Relaxed structures from a DFT study of SiI3 adsorbed on Si-terminated tetragonal MoSi2(112)

They can include metastable forms and reference structures, such as a clean host or a free molecule. Learned potentials proposed many of the starting structures, and made any amorphous part.

A slab (I3Mo24Si61), relaxed in rev-vdW-DF2 with the first 48 atoms held:
88
Lattice="12.8556 0 0 -3.222 9.6417 0 0 0 25" pbc="T T F"
Si 3.178 3.18 6
Si 9.606 3.18 6
Si -0.039 6.394 6
Si 6.389 6.394 6
Si 3.172 9.608 6
Si 9.6 9.608 6
Si 5.609 2.397 6.673
Si 12.036 2.397 6.673
Si 2.392 5.611 6.673
Si 8.82 5.611 6.673
Si -0.825 8.825 6.673
Si 5.603 8.825 6.673
Mo 1.581 1.583 7.321
Mo 8.009 1.583 7.321
Mo 4.793 4.797 7.321
Mo 11.22 4.797 7.321
Mo 1.576 8.011 7.321
Mo 8.004 8.011 7.321
Si 3.982 0.769 7.968
Si 10.41 0.769 7.968
Si 0.765 3.983 7.968
Si 7.193 3.983 7.968
Si 3.977 7.197 7.968
Si 10.404 7.197 7.968
Si 3.196 3.199 8.641
Si 9.624 3.199 8.641
Si -0.02 6.413 8.641
Si 6.407 6.413 8.641
Si 3.191 9.627 8.641
Si 9.619 9.627 8.641
Mo 5.597 2.385 9.289
Mo 12.024 2.385 9.289
Mo 2.38 5.599 9.289
Mo 8.808 5.599 9.289
Mo -0.836 8.813 9.289
Mo 5.591 8.813 9.289
Si 1.57 1.571 9.937
Si 7.997 1.571 9.937
Si 4.781 4.785 9.937
Si 11.209 4.785 9.937
Si 1.564 7.999 9.937
Si 7.992 7.999 9.937
Si 4 0.787 10.609
Si 10.428 0.787 10.609
Si 0.784 4.001 10.609
Si 7.212 4.001 10.609
Si 3.995 7.215 10.609
Si 10.423 7.215 10.609
Mo 3.186 3.195 11.262
Mo 9.618 3.189 11.264
Mo -0.025 6.405 11.266
Mo 6.398 6.403 11.264
Mo 3.193 9.614 11.258
Mo 9.61 9.617 11.262
Si 5.613 2.404 11.843
Si 12.035 2.403 11.847
Si 2.389 5.618 11.847
Si 8.814 5.618 11.845
Si -0.821 8.829 11.849
Si 5.599 8.832 11.849
Si 1.598 1.563 12.738
Si 8.019 1.567 12.729
Si 4.801 4.779 12.726
Si 11.233 4.781 12.724
Si 1.58 8.008 12.74
Si 8.013 7.997 12.729
Mo 4.023 0.8 13.135
Mo 10.454 0.805 13.172
Mo 0.807 4.022 13.174
Mo 7.234 4.019 13.175
Mo -2.415 7.23 13.157
Mo 4.013 7.23 13.168
Si 3.216 3.12 13.874
Si 9.646 3.138 13.865
Si -0.022 6.366 13.863
Si 6.429 6.356 13.864
Si 3.198 9.567 13.872
Si 9.658 9.556 13.864
Si -0.571 2.273 14.314
Si 5.79 2.292 14.303
Si 2.617 5.494 14.315
Si 9.069 5.5 14.309
Si 5.817 8.722 14.318
Si -0.591 8.706 14.4
Si -0.529 8.791 16.747
I 1.864 8.822 17.438
I 1.611 1.272 17.478
I -1.616 6.849 17.845

A slab (I3Mo24Si61), relaxed in rev-vdW-DF2 with the first 48 atoms held:
88
Lattice="12.8556 0 0 -3.222 9.6417 0 0 0 25" pbc="T T F"
Si 3.178 3.18 6
Si 9.606 3.18 6
Si -0.039 6.394 6
Si 6.389 6.394 6
Si 3.172 9.608 6
Si 9.6 9.608 6
Si 5.609 2.397 6.673
Si 12.036 2.397 6.673
Si 2.392 5.611 6.673
Si 8.82 5.611 6.673
Si -0.825 8.825 6.673
Si 5.603 8.825 6.673
Mo 1.581 1.583 7.321
Mo 8.009 1.583 7.321
Mo 4.793 4.797 7.321
Mo 11.22 4.797 7.321
Mo 1.576 8.011 7.321
Mo 8.004 8.011 7.321
Si 3.982 0.769 7.968
Si 10.41 0.769 7.968
Si 0.765 3.983 7.968
Si 7.193 3.983 7.968
Si 3.977 7.197 7.968
Si 10.404 7.197 7.968
Si 3.196 3.199 8.641
Si 9.624 3.199 8.641
Si -0.02 6.413 8.641
Si 6.407 6.413 8.641
Si 3.191 9.627 8.641
Si 9.619 9.627 8.641
Mo 5.597 2.385 9.289
Mo 12.024 2.385 9.289
Mo 2.38 5.599 9.289
Mo 8.808 5.599 9.289
Mo -0.836 8.813 9.289
Mo 5.591 8.813 9.289
Si 1.57 1.571 9.937
Si 7.997 1.571 9.937
Si 4.781 4.785 9.937
Si 11.209 4.785 9.937
Si 1.564 7.999 9.937
Si 7.992 7.999 9.937
Si 4 0.787 10.609
Si 10.428 0.787 10.609
Si 0.784 4.001 10.609
Si 7.212 4.001 10.609
Si 3.995 7.215 10.609
Si 10.423 7.215 10.609
Mo 3.188 3.189 11.263
Mo 9.626 3.187 11.258
Mo -0.027 6.403 11.264
Mo 6.397 6.409 11.262
Mo 3.186 9.619 11.266
Mo 9.61 9.617 11.264
Si 5.612 2.402 11.849
Si 12.033 2.404 11.849
Si 2.391 5.617 11.846
Si 8.824 5.617 11.844
Si -0.83 8.832 11.845
Si 5.6 8.832 11.847
Si 1.591 1.569 12.73
Si 8.014 1.581 12.74
Si 4.81 4.777 12.737
Si 11.23 4.781 12.729
Si 1.589 7.995 12.724
Si 8.012 7.993 12.726
Mo 7.235 4.014 13.135
Mo 4.019 0.802 13.157
Mo 10.446 0.803 13.169
Mo 0.81 4.019 13.172
Mo -2.411 7.233 13.175
Mo 4.019 7.237 13.175
Si 3.236 3.127 13.863
Si 9.632 3.139 13.872
Si 6.428 6.335 13.873
Si 0.002 6.351 13.865
Si 3.19 9.579 13.863
Si 9.64 9.57 13.864
Si -0.605 2.294 14.318
Si 2.642 5.486 14.314
Si 9.001 5.506 14.304
Si -0.574 8.713 14.309
Si 5.829 8.708 14.315
Si 5.844 2.276 14.401
Si 5.909 2.358 16.748
I 8.302 2.404 17.438
I 4.812 4.472 17.484
I 4.838 0.405 17.841

A slab (I3Mo24Si61), relaxed in rev-vdW-DF2 with the first 48 atoms held:
88
Lattice="12.8556 0 0 -3.222 9.6417 0 0 0 25" pbc="T T F"
Si 3.178 3.18 6
Si 9.606 3.18 6
Si -0.039 6.394 6
Si 6.389 6.394 6
Si 3.172 9.608 6
Si 9.6 9.608 6
Si 5.609 2.397 6.673
Si 12.036 2.397 6.673
Si 2.392 5.611 6.673
Si 8.82 5.611 6.673
Si -0.825 8.825 6.673
Si 5.603 8.825 6.673
Mo 1.581 1.583 7.321
Mo 8.009 1.583 7.321
Mo 4.793 4.797 7.321
Mo 11.22 4.797 7.321
Mo 1.576 8.011 7.321
Mo 8.004 8.011 7.321
Si 3.982 0.769 7.968
Si 10.41 0.769 7.968
Si 0.765 3.983 7.968
Si 7.193 3.983 7.968
Si 3.977 7.197 7.968
Si 10.404 7.197 7.968
Si 3.196 3.199 8.641
Si 9.624 3.199 8.641
Si -0.02 6.413 8.641
Si 6.407 6.413 8.641
Si 3.191 9.627 8.641
Si 9.619 9.627 8.641
Mo 5.597 2.385 9.289
Mo 12.024 2.385 9.289
Mo 2.38 5.599 9.289
Mo 8.808 5.599 9.289
Mo -0.836 8.813 9.289
Mo 5.591 8.813 9.289
Si 1.57 1.571 9.937
Si 7.997 1.571 9.937
Si 4.781 4.785 9.937
Si 11.209 4.785 9.937
Si 1.564 7.999 9.937
Si 7.992 7.999 9.937
Si 4 0.787 10.609
Si 10.428 0.787 10.609
Si 0.784 4.001 10.609
Si 7.212 4.001 10.609
Si 3.995 7.215 10.609
Si 10.423 7.215 10.609
Mo 3.192 3.191 11.266
Mo 9.615 3.189 11.264
Mo -0.028 6.403 11.262
Mo 6.409 6.4 11.257
Mo 3.18 9.623 11.262
Mo 9.612 9.617 11.264
Si 5.605 2.404 11.847
Si 12.031 2.404 11.845
Si 2.395 5.616 11.849
Si 8.816 5.618 11.848
Si -0.825 8.831 11.846
Si 5.608 8.831 11.844
Si 1.595 1.567 12.723
Si 8.017 1.565 12.725
Si 4.798 4.795 12.74
Si 11.23 4.782 12.73
Si 1.593 7.99 12.737
Si 8.014 7.995 12.73
Mo 4.018 7.228 13.135
Mo 4.024 0.809 13.175
Mo 10.45 0.805 13.175
Mo 0.803 4.016 13.157
Mo 7.23 4.017 13.168
Mo -2.407 7.233 13.173
Si 9.645 3.142 13.864
Si 3.195 3.151 13.863
Si 0.02 6.341 13.863
Si 6.417 6.353 13.872
Si 3.211 9.549 13.873
Si 9.64 9.565 13.865
Si -0.568 2.285 14.309
Si 5.835 2.28 14.315
Si 9.036 5.506 14.318
Si -0.574 8.699 14.314
Si 5.786 8.719 14.304
Si 2.629 5.489 14.401
Si 2.69 5.573 16.748
I 5.082 5.621 17.442
I 1.591 7.688 17.479
I 1.618 3.62 17.842

A slab (I3Mo24Si61), relaxed in rev-vdW-DF2 with the first 48 atoms held:
88
Lattice="12.8556 0 0 -3.222 9.6417 0 0 0 25" pbc="T T F"
Si 3.178 3.18 6
Si 9.606 3.18 6
Si -0.039 6.394 6
Si 6.389 6.394 6
Si 3.172 9.608 6
Si 9.6 9.608 6
Si 5.609 2.397 6.673
Si 12.036 2.397 6.673
Si 2.392 5.611 6.673
Si 8.82 5.611 6.673
Si -0.825 8.825 6.673
Si 5.603 8.825 6.673
Mo 1.581 1.583 7.321
Mo 8.009 1.583 7.321
Mo 4.793 4.797 7.321
Mo 11.22 4.797 7.321
Mo 1.576 8.011 7.321
Mo 8.004 8.011 7.321
Si 3.982 0.769 7.968
Si 10.41 0.769 7.968
Si 0.765 3.983 7.968
Si 7.193 3.983 7.968
Si 3.977 7.197 7.968
Si 10.404 7.197 7.968
Si 3.196 3.199 8.641
Si 9.624 3.199 8.641
Si -0.02 6.413 8.641
Si 6.407 6.413 8.641
Si 3.191 9.627 8.641
Si 9.619 9.627 8.641
Mo 5.597 2.385 9.289
Mo 12.024 2.385 9.289
Mo 2.38 5.599 9.289
Mo 8.808 5.599 9.289
Mo -0.836 8.813 9.289
Mo 5.591 8.813 9.289
Si 1.57 1.571 9.937
Si 7.997 1.571 9.937
Si 4.781 4.785 9.937
Si 11.209 4.785 9.937
Si 1.564 7.999 9.937
Si 7.992 7.999 9.937
Si 4 0.787 10.609
Si 10.428 0.787 10.609
Si 0.784 4.001 10.609
Si 7.212 4.001 10.609
Si 3.995 7.215 10.609
Si 10.423 7.215 10.609
Mo 3.198 3.187 11.258
Mo 9.616 3.189 11.263
Mo -0.031 6.409 11.262
Mo 6.401 6.403 11.264
Mo 3.182 9.617 11.264
Mo 9.614 9.618 11.266
Si 5.605 2.404 11.848
Si 12.04 2.402 11.849
Si 2.396 5.617 11.844
Si 8.819 5.617 11.846
Si -0.828 8.832 11.847
Si 5.598 8.832 11.845
Si 1.586 1.581 12.74
Si 8.019 1.569 12.73
Si 4.803 4.782 12.729
Si 11.237 4.776 12.738
Si 1.584 7.993 12.725
Si 8.017 7.994 12.724
Mo 0.807 4.014 13.135
Mo 4.018 0.803 13.168
Mo 10.447 0.802 13.157
Mo 7.237 4.019 13.172
Mo -2.409 7.237 13.174
Mo 4.017 7.233 13.175
Si 3.204 3.139 13.872
Si 9.664 3.128 13.864
Si 0 6.334 13.873
Si 6.429 6.352 13.865
Si 3.212 9.571 13.864
Si 9.618 9.579 13.863
Si 5.822 2.295 14.318
Si 2.574 5.505 14.304
Si 9.067 5.488 14.314
Si -0.599 8.708 14.315
Si 5.851 8.715 14.309
Si -0.586 2.277 14.4
Si -0.523 2.364 16.747
I 1.871 2.385 17.435
I 11.259 4.493 17.476
I 11.236 0.43 17.85

A slab (I3Mo24Si61), relaxed in rev-vdW-DF2 with the first 48 atoms held:
88
Lattice="12.8556 0 0 -3.222 9.6417 0 0 0 25" pbc="T T F"
Si 3.178 3.18 6
Si 9.606 3.18 6
Si -0.039 6.394 6
Si 6.389 6.394 6
Si 3.172 9.608 6
Si 9.6 9.608 6
Si 5.609 2.397 6.673
Si 12.036 2.397 6.673
Si 2.392 5.611 6.673
Si 8.82 5.611 6.673
Si -0.825 8.825 6.673
Si 5.603 8.825 6.673
Mo 1.581 1.583 7.321
Mo 8.009 1.583 7.321
Mo 4.793 4.797 7.321
Mo 11.22 4.797 7.321
Mo 1.576 8.011 7.321
Mo 8.004 8.011 7.321
Si 3.982 0.769 7.968
Si 10.41 0.769 7.968
Si 0.765 3.983 7.968
Si 7.193 3.983 7.968
Si 3.977 7.197 7.968
Si 10.404 7.197 7.968
Si 3.196 3.199 8.641
Si 9.624 3.199 8.641
Si -0.02 6.413 8.641
Si 6.407 6.413 8.641
Si 3.191 9.627 8.641
Si 9.619 9.627 8.641
Mo 5.597 2.385 9.289
Mo 12.024 2.385 9.289
Mo 2.38 5.599 9.289
Mo 8.808 5.599 9.289
Mo -0.836 8.813 9.289
Mo 5.591 8.813 9.289
Si 1.57 1.571 9.937
Si 7.997 1.571 9.937
Si 4.781 4.785 9.937
Si 11.209 4.785 9.937
Si 1.564 7.999 9.937
Si 7.992 7.999 9.937
Si 4 0.787 10.609
Si 10.428 0.787 10.609
Si 0.784 4.001 10.609
Si 7.212 4.001 10.609
Si 3.995 7.215 10.609
Si 10.423 7.215 10.609
Mo 3.187 3.189 11.264
Mo 9.619 3.191 11.266
Mo -0.018 6.4 11.258
Mo 6.399 6.403 11.263
Mo 3.184 9.617 11.264
Mo 9.608 9.623 11.262
Si 5.603 2.404 11.845
Si 12.033 2.404 11.847
Si 2.388 5.618 11.848
Si 8.823 5.615 11.849
Si -0.82 8.831 11.843
Si 5.602 8.831 11.846
Si 1.589 1.565 12.726
Si 8.022 1.566 12.724
Si 4.802 4.783 12.73
Si 11.225 4.795 12.739
Si 1.586 7.995 12.729
Si 8.021 7.99 12.737
Mo -2.41 7.228 13.135
Mo 4.022 0.805 13.175
Mo 10.452 0.809 13.175
Mo 0.802 4.017 13.169
Mo 7.23 4.016 13.157
Mo 4.021 7.233 13.172
Si 3.217 3.143 13.864
Si 9.623 3.151 13.863
Si 6.447 6.342 13.863
Si -0.013 6.353 13.872
Si 9.639 9.548 13.874
Si 3.212 9.566 13.865
Si -0.594 2.281 14.315
Si 5.857 2.286 14.309
Si 2.606 5.509 14.318
Si -0.644 8.72 14.304
Si 5.852 8.701 14.314
Si 9.055 5.49 14.4
Si 9.12 5.574 16.747
I -1.342 5.621 17.437
I 8.025 7.689 17.479
I 8.049 3.622 17.843
